Relaxed structures: Pca21 ZrO2(100) on Fm-3m MnS(100)

2 cells of ZrO2(100) on 2 of MnS(100), with [01-1] along [01-1]; the film is strained by +1.7% and +1.1% in the plane and −0.8% along its normal. The learned potential PET-MAD placed the film on the substrate, for up to three pairs of terminations. DFT then relaxed up to 6 Å on each side of the interface, with the rest of the substrate held and the rest of the film rigid, and the same atoms of each slab alone.

The interface (28 Mn, 56 O, 28 S and 28 Zr atoms), relaxed in r2SCAN+rVV10:
140
Lattice="0 7.261 0 -7.2921 0 0 0 0 50.4" pbc="T T F"
S -5.47 1.75 7.636
S -1.824 1.75 7.636
S -5.47 5.382 7.636
S -1.824 5.382 7.636
Mn -3.648 3.568 7.823
Mn -0.002 3.568 7.823
Mn -3.648 7.199 7.821
Mn -0.002 7.199 7.821
Mn -5.47 1.754 10.256
Mn -1.824 1.754 10.256
S -3.646 3.567 10.34
S 0 3.567 10.34
Mn -5.47 5.384 10.255
Mn -1.824 5.384 10.255
S -3.646 7.198 10.337
S 0 7.198 10.337
S -5.469 1.753 12.912
S -1.823 1.753 12.912
Mn -3.646 3.568 12.912
Mn 0 3.568 12.912
S -5.469 5.383 12.912
S -1.823 5.383 12.912
Mn -3.646 7.199 12.912
Mn 0 7.199 12.912
Mn -5.469 1.768 15.484
Mn -1.823 1.768 15.484
S -3.646 3.584 15.484
S 0 3.584 15.484
Mn -5.469 5.399 15.484
Mn -1.823 5.399 15.484
S -3.646 7.214 15.484
S 0 7.214 15.484
S -5.469 1.784 18.057
S -1.823 1.784 18.057
Mn -3.646 3.599 18.057
Mn 0 3.599 18.057
S -5.469 5.415 18.057
S -1.823 5.415 18.057
Mn -3.646 7.23 18.057
Mn 0 7.23 18.057
S -7.275 3.579 20.601
S -3.66 3.591 20.642
S -3.629 7.209 20.601
S -0.014 7.221 20.642
Mn -5.458 1.739 20.695
Mn -1.83 1.786 20.672
Mn -5.476 5.416 20.672
Mn -1.812 5.37 20.695
Mn -3.603 0.001 23.065
Mn -7.249 3.632 23.065
Mn -0.04 0.024 23.179
Mn -3.686 3.654 23.18
S -5.441 1.732 23.319
S -1.844 1.808 23.27
S -5.49 5.439 23.27
S -1.795 5.363 23.323
O -7.24 3.355 25.066
O -3.596 6.987 25.066
O -3.693 3.489 25.247
O -0.047 7.121 25.247
Zr -1.757 3.155 25.891
Zr -5.405 6.786 25.892
Zr -5.492 3.141 26.111
Zr -1.847 6.771 26.11
O -2.191 1.431 26.789
O -5.837 5.061 26.789
O -5.498 1.242 27.035
O -1.852 4.872 27.034
O -0.037 3.058 27.556
O -3.682 6.688 27.556
O -4.109 3.253 27.895
O -0.463 6.883 27.894
Zr -3.665 1.272 28.502
Zr -0.019 4.902 28.501
Zr -7.245 1.379 28.783
Zr -3.599 5.009 28.784
O -1.928 1.903 29.379
O -5.575 5.534 29.379
O -5.345 1.442 29.783
O -1.699 5.072 29.783
O -7.162 3.275 30.108
O -3.516 6.905 30.108
O -0.128 0.139 30.563
O -3.774 3.769 30.563
Zr -1.745 3.189 31.106
Zr -5.391 6.82 31.106
Zr -5.51 3.074 31.422
Zr -1.864 6.704 31.422
O -2.449 1.46 31.968
O -6.095 5.091 31.968
O -5.596 1.197 32.478
O -1.95 4.827 32.478
O -0.128 3.011 32.666
O -3.774 6.642 32.666
O -4.271 3.276 33.175
O -0.625 6.907 33.175
Zr -3.686 1.26 33.721
Zr -0.04 4.89 33.721
Zr -7.214 1.373 34.039
Zr -3.568 5.004 34.039
O -1.95 1.953 34.582
O -5.596 5.583 34.582
O -5.328 1.452 35.09
O -1.682 5.083 35.09
O -7.15 3.269 35.282
O -3.504 6.899 35.282
O -0.128 0.139 35.791
O -3.774 3.769 35.791
Zr -1.745 3.189 36.335
Zr -5.391 6.82 36.335
Zr -5.51 3.074 36.651
Zr -1.864 6.704 36.651
O -2.449 1.46 37.197
O -6.095 5.091 37.197
O -5.595 1.209 37.641
O -1.949 4.84 37.641
O -0.118 3.026 37.981
O -3.764 6.656 37.981
O -4.205 3.254 38.374
O -0.558 6.885 38.374
Zr -3.696 1.293 38.982
Zr -0.05 4.924 38.982
Zr -7.24 1.355 39.255
Zr -3.594 4.985 39.255
O -1.926 1.736 39.875
O -5.572 5.367 39.875
O -5.398 1.396 40.183
O -1.752 5.026 40.183
O -7.222 3.186 40.748
O -3.576 6.817 40.748
O -3.708 3.474 40.983
O -0.062 7.105 40.983
Zr -1.823 3.17 41.68
Zr -5.469 6.8 41.68
Zr -5.476 3.075 41.816
Zr -1.83 6.705 41.816
O -1.905 1.376 42.582
O -5.551 5.006 42.582
O -5.427 1.318 42.76
O -1.781 4.949 42.76

The strained slab of Pca21 ZrO2(100) alone (56 O and 28 Zr atoms), relaxed in r2SCAN+rVV10:
84
Lattice="0 7.261 0 -7.2921 0 0 0 0 32" pbc="T T F"
O -7.267 3.1 7.121
O -3.631 6.733 7.121
O -3.691 3.239 7.317
O -0.053 6.868 7.316
Zr -1.734 3.152 8.049
Zr -5.391 6.784 8.049
Zr -5.488 3.149 8.196
Zr -1.851 6.778 8.196
O -2.163 1.401 8.893
O -5.809 5.031 8.893
O -5.507 1.255 9.127
O -1.861 4.885 9.126
O -0.065 3.076 9.69
O -3.708 6.706 9.691
O -4.085 3.252 10.016
O -0.436 6.883 10.014
Zr -3.668 1.284 10.627
Zr -0.022 4.914 10.627
Zr -7.252 1.383 10.9
Zr -3.606 5.014 10.901
O -1.93 1.897 11.5
O -5.576 5.528 11.5
O -5.349 1.442 11.896
O -1.703 5.073 11.896
O -7.166 3.276 12.235
O -3.52 6.907 12.236
O -0.131 0.142 12.685
O -3.777 3.772 12.685
Zr -1.747 3.192 13.228
Zr -5.393 6.823 13.228
Zr -5.513 3.077 13.544
Zr -1.867 6.707 13.544
O -2.451 1.463 14.091
O -6.097 5.094 14.091
O -5.599 1.2 14.6
O -1.953 4.83 14.6
O -0.131 3.014 14.788
O -3.777 6.645 14.788
O -4.274 3.279 15.298
O -0.628 6.91 15.298
Zr -3.688 1.263 15.844
Zr -0.042 4.893 15.844
Zr -7.216 1.377 16.162
Zr -3.57 5.007 16.162
O -1.953 1.956 16.704
O -5.599 5.587 16.704
O -5.331 1.456 17.213
O -1.685 5.086 17.213
O -7.153 3.272 17.404
O -3.507 6.902 17.404
O -0.131 0.142 17.914
O -3.777 3.772 17.914
Zr -1.747 3.192 18.457
Zr -5.393 6.823 18.457
Zr -5.513 3.077 18.773
Zr -1.867 6.707 18.773
O -2.451 1.463 19.319
O -6.097 5.094 19.319
O -5.597 1.212 19.764
O -1.951 4.843 19.764
O -0.121 3.029 20.103
O -3.767 6.659 20.103
O -4.207 3.257 20.497
O -0.561 6.888 20.497
Zr -3.699 1.296 21.104
Zr -0.053 4.927 21.104
Zr -7.243 1.358 21.377
Zr -3.597 4.989 21.377
O -1.929 1.739 21.997
O -5.575 5.37 21.997
O -5.401 1.399 22.305
O -1.755 5.029 22.305
O -7.225 3.189 22.87
O -3.579 6.82 22.87
O -3.71 3.477 23.105
O -0.064 7.108 23.105
Zr -1.826 3.173 23.803
Zr -5.472 6.803 23.803
Zr -5.478 3.078 23.938
Zr -1.832 6.708 23.938
O -1.908 1.379 24.705
O -5.554 5.01 24.705
O -5.43 1.321 24.882
O -1.784 4.952 24.882
